Relaxed structures from a DFT study of these cases:
- an S vacancy with added 2 F near the interface of amorphous SiO2 on monolayer MoS2
- an S vacancy near the interface of amorphous SiO2 on monolayer MoS2

They can include metastable forms and reference structures, such as a clean host or a free molecule. Learned potentials proposed many of the starting structures, and made any amorphous part.

A periodic cell (FH8Mo16O86S32Si41, charge +2, net moment 1 μB), relaxed in r2SCAN+rVV10:
184
Lattice="12.6898 0 0 0 10.9897 0 0 0 22.2049" pbc="T T T"
S 2.816 2.545 1.462
S 5.983 2.501 1.517
S 9.147 2.506 1.54
S 12.313 2.503 1.494
S 1.239 5.292 1.492
S 4.375 5.294 1.506
S 7.552 5.262 1.544
S 10.729 5.265 1.52
S 2.812 8.022 1.511
S 5.973 8.028 1.541
S 12.305 7.999 1.521
S 1.198 10.784 1.533
S 4.423 10.787 1.498
S 10.708 10.759 1.528
S 9.142 8.023 1.55
S 7.561 10.758 1.552
Mo 4.375 1.623 3.03
Mo 1.229 1.656 3.022
Mo 12.345 4.346 3.049
Mo 2.805 4.359 3.029
Mo 7.56 1.599 3.102
Mo 10.746 1.597 3.091
Mo 5.945 4.342 3.071
Mo 9.15 4.34 3.086
Mo 1.218 7.116 3.07
Mo 4.381 7.109 3.089
Mo 7.556 7.099 3.092
Mo 10.732 7.091 3.087
Mo 9.143 9.843 3.109
Mo 12.291 9.83 3.066
Mo 2.832 9.869 3.05
Mo 5.964 9.864 3.103
F 2.796 2.546 4.265
S 5.923 2.516 4.622
S 9.159 2.515 4.644
S 12.376 2.527 4.605
S 4.355 5.248 4.621
S 7.543 5.25 4.634
S 1.242 5.256 4.606
S 10.756 5.25 4.62
S 5.967 8.021 4.648
S 9.145 7.997 4.65
S 12.322 8.017 4.637
S 2.801 8.051 4.626
S 1.207 10.801 4.576
S 4.361 10.824 4.615
S 10.742 10.754 4.644
S 7.557 10.763 4.663
S 1.256 10.84 6.494
O 10.933 1.597 7.091
O 4.465 9.483 7.364
H 10.707 0.742 7.474
H 4.25 8.565 7.55
O 9.456 9.172 7.627
O 10.843 4.148 7.672
H 10.031 8.387 7.677
O 0.485 2.899 7.914
O 10.997 6.826 7.862
H 11.903 7.142 7.949
O 7.02 9.974 7.968
Si 11.544 2.745 8.066
Si 5.481 10.173 8.445
O 5.075 0.741 8.555
Si 10.713 5.424 8.682
Si 8.234 9.171 8.7
O 2.954 2.272 8.82
O 7.801 7.666 9.105
Si 1.408 2.465 9.2
O 9.193 5.461 9.2
O 5.387 3.188 9.419
Si 4.412 1.909 9.458
O 6.481 5.474 9.483
O 11.249 2.374 9.625
O 0.77 1.032 9.705
O 11.879 5.257 9.779
Si 7.879 6.219 9.803
O 5.388 9.439 9.869
O 8.625 9.921 10.066
Si 5.411 4.557 10.282
O 3.916 5.161 10.256
Si 12.003 1.179 10.443
O 1.176 3.567 10.376
O 1.538 6.16 10.437
O 11.057 10.861 10.362
O 3.638 7.688 10.635
Si 0.466 4.982 10.734
O 4.271 1.555 11.025
Si 3.035 6.261 11.041
Si 9.562 10.795 11.018
O 8.97 1.322 11.11
Si 4.408 9.012 11.072
O 3.302 10.165 11.315
O 7.99 6.171 11.413
O 5.751 4.42 11.864
O 12.313 1.565 11.981
O 10.436 6.049 12.003
Si 3.609 0.559 12.112
O 8.995 3.748 12.173
O 0.07 5.093 12.31
O 6.845 2.198 12.42
Si 8.47 2.223 12.367
Si 9.013 5.369 12.374
O 5.337 8.815 12.383
O 0.597 10.166 12.501
O 9.606 10.17 12.516
O 2.236 1.227 12.627
O 3.015 6.062 12.654
O 12.39 7.704 12.757
Si 0.71 0.757 12.876
Si 11.755 6.227 12.923
Si 5.934 3.365 13.073
O 4.655 0.173 13.292
Si 0.562 8.867 13.463
Si 5.668 9.913 13.542
O 7.192 10.413 13.506
O 8.958 1.412 13.704
O 4.521 2.875 13.706
O 2.085 8.322 13.677
Si 8.745 10.779 13.769
O 8.742 5.679 13.925
Si 2.658 6.842 14.032
O 6.76 3.97 14.34
O 0.336 0.977 14.422
O 11.282 6.084 14.467
O 1.478 6.116 14.904
O 4.021 6.94 14.916
O 12.628 9.381 14.885
O 5.42 9.215 14.966
Si 9.777 6.12 15.083
Si 3.936 2.939 15.225
O 9.256 10.159 15.156
O 2.72 3.969 15.269
O 9.201 7.55 15.565
Si 0.144 10.841 15.572
O 3.412 1.494 15.717
Si 4.704 8.069 15.847
Si 6.654 3.741 15.941
Si 1.68 4.943 16.009
O 5.084 3.475 16.25
O 9.797 5.068 16.311
Si 9.139 8.997 16.268
O 7.505 2.431 16.415
O 11.611 0.337 16.472
O 0.392 4.054 16.484
O 1.48 10.819 16.479
O 3.546 8.791 16.723
O 7.239 4.989 16.807
O 5.818 7.506 16.905
Si 2.54 0.947 16.962
O 7.76 9.248 17.111
O 10.425 9.016 17.244
O 2.285 5.596 17.379
Si 8.72 4.989 17.512
O 9.483 1.192 17.656
O 1.777 2.163 17.708
Si 8.239 2.186 17.85
Si 11.052 0.931 17.855
Si 0.493 3.155 17.855
O 3.516 0.191 18.007
Si 6.563 8.521 17.952
Si 3.743 9.581 18.122
O 11.861 2.296 18.21
O 8.825 3.62 18.37
O 9.036 6.235 18.473
O 5.331 9.44 18.541
H 6.583 0.948 18.733
Si 11.055 9.178 18.715
O 12.567 8.582 18.772
O 7.201 1.646 18.971
Si 1.981 5.354 18.966
O 11.2 10.78 19.025
O 0.839 4.187 19.065
O 2.606 8.992 19.12
H 3.932 4.338 19.306
O 7.3 7.93 19.274
Si 8.778 7.334 19.622
Si 1.234 8.279 19.626
O 1.436 6.685 19.697
O 9.995 8.418 19.709
O 3.339 4.946 19.756
H 8.183 5.85 21.138
O 8.735 6.636 21.094
O 0.988 8.803 21.161
H 0.91 9.759 21.232

A periodic cell (FH8Mo16O86S32Si41, charge +3), relaxed in r2SCAN+rVV10:
184
Lattice="12.6898 0 0 0 10.9897 0 0 0 22.2049" pbc="T T T"
S 5.903 2.712 1.517
S 9.051 2.698 1.523
S 12.209 2.708 1.504
S 7.46 5.447 1.546
S 1.116 5.483 1.503
S 4.306 5.482 1.518
S 10.632 5.452 1.521
S 2.716 8.213 1.53
S 5.883 8.209 1.525
S 9.047 8.202 1.529
S 12.215 8.201 1.526
S 1.118 10.942 1.514
S 4.304 10.938 1.508
S 7.462 10.948 1.532
S 10.635 10.943 1.52
S 2.71 2.719 1.559
Mo 1.068 1.769 3.069
Mo 4.35 1.766 3.063
Mo 7.475 1.791 3.083
Mo 10.634 1.787 3.075
Mo 5.87 4.537 3.085
Mo 9.055 4.527 3.08
Mo 12.23 4.542 3.061
Mo 2.707 4.614 3.069
Mo 1.114 7.303 3.07
Mo 4.303 7.303 3.086
Mo 7.467 7.288 3.078
Mo 10.63 7.282 3.074
Mo 2.711 10.048 3.075
Mo 5.876 10.034 3.085
Mo 9.051 10.026 3.079
Mo 12.223 10.026 3.073
S 2.715 2.717 4.431
S 5.895 2.706 4.64
S 9.062 2.698 4.636
S 12.206 2.719 4.614
S 7.466 5.448 4.628
S 10.645 5.446 4.619
S 1.106 5.479 4.63
S 4.299 5.479 4.642
S 2.704 8.222 4.629
S 5.888 8.211 4.637
S 9.051 8.195 4.622
S 12.217 8.202 4.629
S 1.111 10.942 4.635
S 7.47 10.946 4.634
S 10.636 10.94 4.612
S 4.299 10.95 4.635
F 2.752 2.713 6.006
O 11.055 1.5 7.066
O 4.468 9.471 7.309
H 10.668 0.724 7.488
H 4.105 8.617 7.562
O 9.48 9.07 7.597
O 10.915 4.073 7.662
H 10.068 8.297 7.682
O 0.56 2.808 7.918
O 11.069 6.749 7.912
O 7.033 9.852 7.921
Si 11.618 2.667 8.06
H 11.943 7.1 8.117
Si 5.505 10.092 8.422
O 5.157 0.67 8.584
Si 10.763 5.33 8.701
Si 8.256 9.081 8.678
O 3.007 2.166 8.843
O 7.865 7.579 9.115
Si 1.46 2.36 9.224
O 9.234 5.357 9.195
O 5.428 3.124 9.424
Si 4.473 1.832 9.483
O 6.526 5.402 9.496
O 11.289 2.279 9.604
O 0.807 0.935 9.714
O 11.912 5.136 9.808
Si 7.931 6.13 9.812
O 5.385 9.306 9.812
O 8.637 9.882 10.015
Si 5.453 4.488 10.295
O 3.961 5.097 10.274
O 11.077 10.776 10.35
Si 12.036 1.084 10.439
O 1.219 3.462 10.396
O 1.568 6.055 10.454
O 3.627 7.62 10.665
Si 0.505 4.873 10.763
Si 9.579 10.722 10.997
O 9 1.253 11.105
O 4.339 1.496 11.054
Si 3.061 6.178 11.064
Si 4.43 8.936 11.058
O 3.351 10.115 11.292
O 8.049 6.084 11.421
O 5.799 4.339 11.876
O 12.335 1.468 11.98
O 10.491 5.974 12.024
Si 3.648 0.491 12.119
O 9.052 3.668 12.186
O 0.112 4.992 12.338
Si 8.52 2.148 12.374
Si 9.07 5.29 12.389
O 5.383 8.758 12.354
O 6.895 2.129 12.457
O 0.646 10.08 12.507
O 9.61 10.077 12.486
O 2.268 1.159 12.614
O 3.048 5.97 12.674
O 12.453 7.611 12.777
Si 0.746 0.674 12.873
Si 11.809 6.14 12.949
Si 5.973 3.298 13.097
O 4.675 0.091 13.31
Si 0.617 8.785 13.476
Si 5.697 9.834 13.539
O 7.218 10.346 13.511
O 9.008 1.319 13.701
O 4.562 2.805 13.733
O 2.142 8.244 13.693
Si 8.777 10.685 13.758
O 8.793 5.591 13.942
Si 2.7 6.759 14.051
O 0.38 0.899 14.421
O 6.797 3.91 14.363
O 11.33 6 14.492
O 1.515 6.044 14.926
O 4.063 6.845 14.936
O 12.678 9.304 14.894
O 5.46 9.115 14.952
Si 9.825 6.033 15.104
O 9.302 10.058 15.136
Si 3.978 2.87 15.252
O 2.767 3.904 15.305
O 9.238 7.457 15.591
Si 0.19 10.766 15.574
O 3.456 1.425 15.746
Si 4.747 7.984 15.853
Si 6.696 3.674 15.964
Si 1.718 4.877 16.036
O 5.129 3.405 16.276
O 9.843 4.985 16.337
Si 9.178 8.916 16.267
O 7.542 2.354 16.426
O 11.653 0.263 16.472
O 0.434 3.98 16.506
O 1.52 10.751 16.49
O 3.596 8.719 16.728
O 7.287 4.914 16.837
O 5.864 7.43 16.913
Si 2.577 0.874 16.986
O 7.801 9.182 17.108
O 10.464 8.944 17.245
O 2.314 5.534 17.411
Si 8.769 4.904 17.541
O 9.524 1.105 17.656
O 1.815 2.088 17.735
Si 11.097 0.855 17.856
Si 8.281 2.099 17.859
Si 0.53 3.081 17.876
O 3.549 0.11 18.029
Si 6.609 8.45 17.954
Si 3.789 9.5 18.131
O 11.896 2.222 18.221
O 8.866 3.528 18.39
O 9.091 6.135 18.521
O 5.378 9.365 18.55
H 6.628 0.849 18.73
Si 11.102 9.104 18.711
O 12.615 8.508 18.764
O 7.241 1.549 18.974
Si 2.009 5.283 18.995
O 11.247 10.705 19.028
O 0.868 4.113 19.09
O 2.658 8.895 19.13
H 3.966 4.278 19.331
O 7.357 7.862 19.273
Si 8.829 7.268 19.634
Si 1.274 8.206 19.63
O 1.463 6.611 19.738
O 10.05 8.347 19.717
O 3.365 4.872 19.79
H 8.276 5.77 21.135
O 8.775 6.592 21.126
O 1.006 8.765 21.157
H 0.827 9.71 21.175

A periodic cell (FH8Mo16O86S32Si41, charge -1), relaxed in r2SCAN+rVV10:
184
Lattice="12.6898 0 0 0 10.9897 0 0 0 22.2049" pbc="T T T"
S 0.344 2.656 1.181
S 3.529 2.672 1.19
S 6.705 2.67 1.222
S 9.86 2.662 1.221
S 1.938 5.405 1.207
S 5.119 5.41 1.235
S 11.446 5.403 1.229
S 0.334 8.14 1.24
S 3.543 8.132 1.226
S 6.704 8.145 1.237
S 1.932 10.894 1.204
S 5.115 10.894 1.208
S 8.29 10.898 1.234
S 11.443 10.884 1.218
S 8.264 5.399 1.274
S 9.861 8.177 1.266
Mo 1.94 1.738 2.735
Mo 8.282 1.743 2.784
Mo 11.457 1.734 2.756
Mo 5.108 1.754 2.753
Mo 0.353 4.481 2.761
Mo 3.52 4.491 2.769
Mo 6.686 4.484 2.805
Mo 9.874 4.482 2.794
Mo 1.944 7.228 2.774
Mo 5.114 7.236 2.798
Mo 8.284 7.243 2.808
Mo 11.443 7.23 2.792
Mo 0.349 9.988 2.775
Mo 3.515 9.976 2.758
Mo 6.701 9.982 2.779
Mo 9.87 9.989 2.808
S 0.364 2.632 4.271
S 6.684 2.645 4.342
S 9.885 2.645 4.34
S 3.511 2.653 4.311
S 1.93 5.394 4.327
S 11.467 5.391 4.34
S 0.354 8.15 4.334
S 3.515 8.157 4.338
S 1.938 10.91 4.318
S 5.095 10.919 4.286
S 11.466 10.91 4.339
S 5.092 5.401 4.351
S 8.285 5.398 4.359
S 6.694 8.162 4.356
S 9.873 8.153 4.368
S 8.274 10.907 4.352
H 5.254 10.483 6.422
F 0.268 3.938 6.536
O 12.164 1.605 6.911
H 12.28 6.349 7.216
O 5.321 9.862 7.157
H 11.77 0.884 7.408
Si 12.618 2.899 7.829
H 10.809 8.123 7.83
O 10.249 8.92 7.763
O 11.709 6.566 7.963
O 1.601 2.93 8.114
O 7.846 9.889 8.061
O 11.312 3.908 8.154
Si 6.29 10.174 8.402
Si 9.062 9.137 8.824
O 6.11 0.707 8.932
Si 11.428 5.271 8.944
O 3.959 2.264 9.127
O 12.322 2.189 9.446
Si 2.377 2.416 9.408
O 8.553 7.756 9.495
O 5.862 9.124 9.544
O 10.002 5.573 9.637
Si 5.397 1.891 9.749
O 6.36 3.182 9.715
O 7.279 5.548 9.794
O 1.835 0.931 9.883
O 12.668 5.15 9.997
Si 8.662 6.303 10.139
O 9.489 10.061 10.075
Si 0.281 1.095 10.388
O 12.001 10.773 10.408
Si 6.262 4.556 10.548
O 4.745 5.096 10.513
O 2.062 3.479 10.631
O 2.335 6.069 10.652
Si 1.271 4.864 10.903
O 4.387 7.621 11.037
Si 5.225 8.965 10.996
Si 10.508 10.819 11.032
O 9.957 1.36 11.2
O 5.252 1.56 11.332
Si 3.812 6.159 11.279
O 4.212 10.179 11.336
O 8.743 6.221 11.763
O 0.491 1.454 11.991
O 6.59 4.4 12.14
O 6.422 8.951 12.103
O 11.245 6.091 12.216
Si 4.497 0.485 12.265
O 9.871 3.756 12.293
O 7.774 2.163 12.527
Si 9.404 2.213 12.455
O 0.861 4.995 12.493
O 10.508 10.153 12.529
Si 9.843 5.363 12.566
O 1.507 10.071 12.619
O 3.116 1.135 12.776
Si 1.564 0.686 12.915
O 3.764 5.894 12.891
O 0.583 7.628 12.933
Si 12.602 6.168 13.085
Si 6.831 3.261 13.249
Si 6.631 9.816 13.458
O 8.098 10.453 13.537
O 5.482 10.969 13.467
Si 1.44 8.805 13.609
O 9.894 1.382 13.79
Si 9.666 10.749 13.786
O 5.433 2.737 13.905
O 2.944 8.23 13.889
O 9.608 5.541 14.145
Si 3.476 6.735 14.236
O 1.16 0.932 14.465
O 7.665 3.806 14.541
O 12.162 6.017 14.644
O 6.507 8.844 14.736
O 0.785 9.355 15.008
O 4.862 6.808 15.091
O 2.318 6.052 15.167
O 10.15 10.05 15.15
Si 10.664 6.012 15.257
Si 4.811 2.856 15.399
O 3.604 3.903 15.424
Si 0.965 10.84 15.645
O 10.068 7.443 15.72
Si 5.683 7.993 15.815
O 4.25 1.429 15.895
Si 7.529 3.608 16.137
Si 2.565 4.843 16.215
Si 10.02 8.939 16.307
O 5.953 3.379 16.436
O 12.419 0.371 16.518
O 10.7 4.932 16.461
O 4.636 8.982 16.565
O 2.269 10.818 16.607
O 8.356 2.299 16.655
O 1.265 3.957 16.663
O 8.127 4.87 16.971
O 6.727 7.459 16.958
Si 3.363 0.89 17.13
O 8.64 9.235 17.138
O 11.31 9.008 17.265
O 3.19 5.434 17.6
Si 9.614 4.881 17.656
O 10.338 1.072 17.882
O 2.641 2.103 17.915
Si 11.925 0.848 17.973
Si 1.34 3.077 18.045
Si 7.474 8.48 17.997
Si 9.114 2.091 18.084
Si 4.679 9.523 18.092
O 4.332 0.111 18.161
O 0.015 2.218 18.359
O 9.723 3.533 18.544
O 9.939 6.181 18.521
O 6.246 9.402 18.581
O 0.773 8.402 18.681
Si 11.986 9.074 18.721
O 3.548 8.706 18.901
H 7.539 0.828 19.092
O 12.181 10.658 19.069
O 8.096 1.597 19.238
Si 2.824 5.245 19.187
O 1.652 4.105 19.258
O 8.225 7.898 19.306
Si 2.148 8.209 19.555
Si 9.689 7.273 19.675
O 10.932 8.328 19.721
O 2.284 6.62 19.815
H 4.534 3.975 19.882
O 4.128 4.829 20.046
O 2.007 9.069 20.911
O 9.668 6.564 21.11
H 8.918 6.022 21.379
H 1.27 8.868 21.502

A periodic cell (FH8Mo16O86S32Si41, charge +3), relaxed in HSE06+D3(BJ):
184
Lattice="12.6898 0 0 0 10.9897 0 0 0 22.2049" pbc="T T T"
S 3.305 2.401 1.548
S 6.491 2.377 1.534
S 4.879 5.16 1.549
S 4.933 10.659 1.534
S 9.674 2.384 1.582
S 8.081 5.132 1.573
S 1.75 5.17 1.575
S 11.28 5.151 1.593
S 0.143 7.899 1.606
S 3.317 7.911 1.565
S 6.496 7.894 1.555
S 9.673 7.891 1.575
S 8.091 10.63 1.563
S 11.249 10.639 1.596
S 1.711 10.68 1.589
S 0.144 2.38 1.657
Mo 1.778 1.484 3.13
Mo 4.913 1.489 3.058
Mo 8.063 1.478 3.101
Mo 3.326 4.234 3.085
Mo 6.468 4.215 3.085
Mo 9.669 4.224 3.112
Mo 1.747 6.995 3.13
Mo 4.91 6.986 3.101
Mo 8.074 6.975 3.099
Mo 11.247 6.983 3.133
Mo 0.15 9.734 3.14
Mo 6.494 9.727 3.098
Mo 9.659 9.71 3.124
Mo 3.336 9.759 3.09
Mo 11.21 1.447 3.169
Mo 0.188 4.266 3.158
F 3.352 2.402 4.312
S 0.14 2.4 4.647
S 6.454 2.391 4.623
S 9.601 2.411 4.644
S 4.899 5.134 4.627
S 8.056 5.135 4.633
S 3.346 7.929 4.637
S 6.494 7.897 4.64
S 8.064 10.637 4.649
S 4.918 10.687 4.612
S 1.794 5.162 4.662
S 11.239 5.164 4.659
S 0.15 7.898 4.675
S 9.64 7.881 4.652
S 1.779 10.632 4.66
S 11.227 10.598 4.68
S 0.975 1.826 6.432
O 10.661 1.428 7.198
H 3.995 8.669 7.447
O 4.187 9.603 7.351
H 10.409 0.566 7.548
H 11.646 7.022 7.607
H 9.801 8.433 7.612
O 9.279 9.247 7.639
O 10.639 4.067 7.672
O 10.728 6.752 7.678
O 0.27 2.7 7.759
O 6.793 9.952 7.914
Si 11.166 2.636 8.103
Si 5.27 10.2 8.411
O 4.925 0.785 8.556
Si 10.482 5.429 8.607
Si 8.024 9.207 8.674
O 2.756 2.247 8.814
O 8.977 5.45 9.139
O 7.662 7.691 9.094
Si 1.262 2.416 9.296
O 5.169 3.248 9.406
Si 4.264 1.934 9.463
O 6.278 5.519 9.478
O 0.565 1.027 9.72
O 11.122 2.406 9.673
O 11.679 5.34 9.673
Si 7.689 6.24 9.78
O 5.181 9.45 9.82
O 8.381 10.016 10.014
O 0.901 3.647 10.214
Si 5.213 4.609 10.291
O 3.717 5.205 10.264
O 1.36 6.205 10.382
O 10.829 10.893 10.359
Si 11.806 1.16 10.505
Si 0.241 5.088 10.659
O 3.449 7.729 10.661
O 4.074 1.598 11.016
Si 2.839 6.307 11.046
Si 9.316 10.84 11.006
O 8.784 1.385 11.094
Si 4.234 9.053 11.057
O 3.136 10.212 11.294
O 7.821 6.181 11.38
O 5.555 4.456 11.862
O 12.152 1.581 12.003
O 10.252 6.101 11.97
Si 3.435 0.59 12.111
O 8.845 3.789 12.168
O 12.55 5.142 12.225
O 5.195 8.888 12.34
O 6.678 2.269 12.425
Si 8.296 2.277 12.371
Si 8.843 5.409 12.365
O 0.428 10.193 12.512
O 9.363 10.2 12.483
O 2.054 1.264 12.592
O 2.779 6.088 12.644
O 12.204 7.743 12.755
Si 0.551 0.771 12.908
Si 11.562 6.27 12.898
Si 5.758 3.423 13.092
O 4.467 0.208 13.287
Si 0.38 8.892 13.479
Si 5.489 9.956 13.535
O 6.997 10.489 13.526
O 8.798 1.448 13.682
O 4.355 2.918 13.723
O 1.891 8.336 13.685
Si 8.554 10.823 13.768
O 8.572 5.73 13.906
Si 2.463 6.859 14.042
O 6.584 4.034 14.346
O 0.179 1.006 14.437
O 11.105 6.086 14.431
O 1.297 6.131 14.918
O 3.841 6.962 14.888
O 5.229 9.227 14.928
O 12.455 9.421 14.889
Si 9.609 6.159 15.07
O 9.092 10.195 15.131
Si 3.778 2.985 15.249
O 2.566 4.015 15.287
O 9.069 7.602 15.526
Si 12.677 10.87 15.591
O 3.254 1.544 15.737
Si 4.526 8.087 15.823
Si 6.494 3.791 15.95
Si 1.514 4.969 16.034
Si 8.975 9.036 16.248
O 4.93 3.521 16.258
O 9.627 5.125 16.303
O 7.346 2.479 16.402
O 11.465 0.375 16.486
O 0.24 4.066 16.503
O 1.337 10.849 16.463
O 3.378 8.814 16.696
O 7.085 5.032 16.815
O 5.647 7.528 16.866
Si 2.384 0.976 16.973
O 7.58 9.268 17.059
O 10.242 9.065 17.238
O 2.108 5.633 17.396
Si 8.565 5.027 17.517
O 9.326 1.236 17.627
O 1.609 2.172 17.727
Si 8.084 2.225 17.834
Si 10.887 0.97 17.863
Si 0.337 3.175 17.878
Si 6.393 8.542 17.912
O 3.357 0.204 18
Si 3.575 9.592 18.099
O 11.701 2.325 18.226
O 8.676 3.651 18.353
O 8.885 6.25 18.499
O 5.162 9.449 18.507
H 6.432 0.989 18.724
Si 10.876 9.219 18.71
O 12.387 8.626 18.759
O 7.051 1.684 18.954
Si 1.802 5.401 18.983
O 11.014 10.817 19.024
O 0.688 4.209 19.081
O 2.435 9.001 19.083
O 7.139 7.959 19.225
H 3.775 4.438 19.338
Si 8.606 7.375 19.617
Si 1.055 8.323 19.608
O 1.225 6.726 19.694
O 9.82 8.457 19.696
O 3.163 5.027 19.78
O 8.533 6.724 21.105
O 0.84 8.897 21.126
H 8.024 5.914 21.151
H 0.922 9.85 21.178

A periodic cell (FH8Mo16O86S32Si41, charge +1), relaxed in HSE06+D3(BJ):
184
Lattice="12.6898 0 0 0 10.9897 0 0 0 22.2049" pbc="T T T"
S 2.548 2.708 1.511
S 5.715 2.716 1.527
S 8.877 2.711 1.523
S 12.043 2.703 1.507
S 4.144 5.466 1.525
S 7.289 5.454 1.533
S 10.448 5.465 1.513
S 2.562 8.221 1.532
S 5.709 8.207 1.529
S 8.881 8.217 1.528
S 12.034 8.22 1.52
S 0.952 10.959 1.528
S 4.132 10.956 1.519
S 7.292 10.956 1.522
S 10.455 10.952 1.514
S 0.955 5.472 1.564
Mo 0.952 1.809 3.053
Mo 4.126 1.794 3.057
Mo 7.297 1.795 3.063
Mo 10.465 1.788 3.057
Mo 2.593 4.517 3.065
Mo 5.715 4.546 3.072
Mo 8.878 4.545 3.063
Mo 11.998 4.521 3.054
Mo 4.127 7.292 3.075
Mo 7.301 7.29 3.059
Mo 10.463 7.293 3.063
Mo 0.951 7.365 3.063
Mo 5.712 10.044 3.065
Mo 8.875 10.039 3.061
Mo 12.038 10.045 3.057
Mo 2.552 10.05 3.065
S 0.946 5.467 4.398
S 2.546 2.69 4.604
S 5.714 2.705 4.604
S 8.882 2.707 4.601
S 12.044 2.7 4.582
S 4.148 5.461 4.616
S 7.301 5.462 4.606
S 10.441 5.463 4.602
S 2.552 8.239 4.612
S 5.724 8.208 4.597
S 8.875 8.207 4.599
S 12.032 8.236 4.607
S 10.451 10.95 4.588
S 0.946 10.969 4.592
S 4.132 10.97 4.597
S 7.295 10.956 4.605
F 0.95 5.477 5.98
O 11.07 1.446 7.097
H 4.604 8.599 7.126
O 4.53 9.531 7.329
H 10.698 0.649 7.479
O 10.943 4.02 7.69
H 10.121 8.288 7.709
O 9.568 9.084 7.699
H 11.987 6.95 7.779
O 0.584 2.759 7.916
O 11.065 6.7 7.856
O 7.102 9.849 7.99
Si 11.644 2.611 8.057
Si 5.565 10.098 8.441
O 5.2 0.664 8.639
Si 10.803 5.304 8.677
Si 8.323 9.075 8.73
O 3.042 2.16 8.861
Si 1.49 2.344 9.211
O 9.289 5.352 9.213
O 7.913 7.57 9.154
Si 4.501 1.828 9.504
O 5.459 3.115 9.465
O 6.584 5.377 9.515
O 11.34 2.252 9.62
O 0.857 0.923 9.739
O 11.961 5.157 9.785
Si 7.985 6.115 9.819
O 5.432 9.31 9.834
O 8.679 9.856 10.09
Si 5.502 4.484 10.316
O 4.022 5.111 10.291
O 1.25 3.463 10.372
O 11.127 10.763 10.405
Si 12.086 1.071 10.454
O 1.625 6.048 10.451
Si 0.546 4.877 10.732
O 3.676 7.619 10.719
Si 9.628 10.71 11.04
O 9.051 1.24 11.141
O 4.351 1.495 11.075
Si 3.107 6.175 11.074
Si 4.485 8.938 11.07
O 3.399 10.103 11.324
O 8.092 6.058 11.43
O 5.832 4.343 11.9
O 12.394 1.458 11.993
O 10.528 5.965 12.019
Si 3.69 0.482 12.138
O 9.112 3.656 12.214
O 0.15 4.999 12.309
Si 8.568 2.141 12.399
Si 9.116 5.276 12.395
O 5.446 8.769 12.362
O 6.948 2.141 12.463
O 0.695 10.066 12.528
O 9.653 10.078 12.534
O 2.314 1.132 12.661
O 3.073 5.949 12.682
O 12.474 7.612 12.779
Si 0.789 0.658 12.889
Si 11.847 6.133 12.929
Si 6.031 3.3 13.111
O 4.723 0.088 13.322
Si 0.648 8.769 13.486
Si 5.742 9.835 13.551
O 7.258 10.35 13.556
O 9.05 1.322 13.729
O 2.157 8.205 13.714
O 4.631 2.797 13.757
Si 8.816 10.695 13.791
O 8.844 5.595 13.941
Si 2.73 6.727 14.058
O 0.396 0.882 14.427
O 6.85 3.912 14.376
O 11.378 5.986 14.473
O 1.566 5.998 14.942
O 4.098 6.834 14.927
O 0.03 9.29 14.904
O 5.478 9.106 14.954
Si 9.878 6.038 15.094
O 9.332 10.07 15.169
Si 4.052 2.86 15.274
O 2.821 3.867 15.313
O 9.308 7.47 15.564
Si 0.245 10.749 15.581
O 3.551 1.415 15.777
Si 4.779 7.967 15.849
Si 6.758 3.672 15.974
Si 1.775 4.832 16.049
O 5.193 3.414 16.289
O 9.901 5 16.329
Si 9.217 8.907 16.276
O 7.602 2.356 16.433
O 1.605 10.734 16.443
O 11.737 0.236 16.509
O 0.496 3.935 16.521
O 3.631 8.682 16.736
O 7.354 4.909 16.842
O 5.899 7.404 16.893
Si 2.649 0.844 16.984
O 7.828 9.142 17.1
O 10.487 8.94 17.26
O 2.374 5.487 17.414
Si 8.836 4.905 17.539
O 9.592 1.109 17.637
O 1.869 2.038 17.737
Si 11.151 0.832 17.878
Si 8.354 2.102 17.856
Si 0.597 3.04 17.892
Si 6.642 8.408 17.948
O 3.601 0.067 18.029
Si 3.821 9.458 18.141
O 11.963 2.189 18.241
O 8.951 3.526 18.37
O 9.152 6.134 18.51
O 5.409 9.312 18.547
O 12.641 8.495 18.746
Si 11.129 9.085 18.727
H 6.731 0.844 18.775
O 7.33 1.561 18.984
Si 2.059 5.265 19
O 11.266 10.683 19.043
O 0.95 4.069 19.096
O 2.677 8.876 19.125
O 7.388 7.813 19.254
H 3.995 4.247 19.425
Si 8.862 7.237 19.648
Si 1.289 8.19 19.63
O 1.47 6.594 19.683
O 10.08 8.317 19.713
O 3.416 4.907 19.806
O 8.799 6.588 21.125
O 1.015 8.714 21.142
H 8.068 5.998 21.312
H 1.093 9.656 21.294
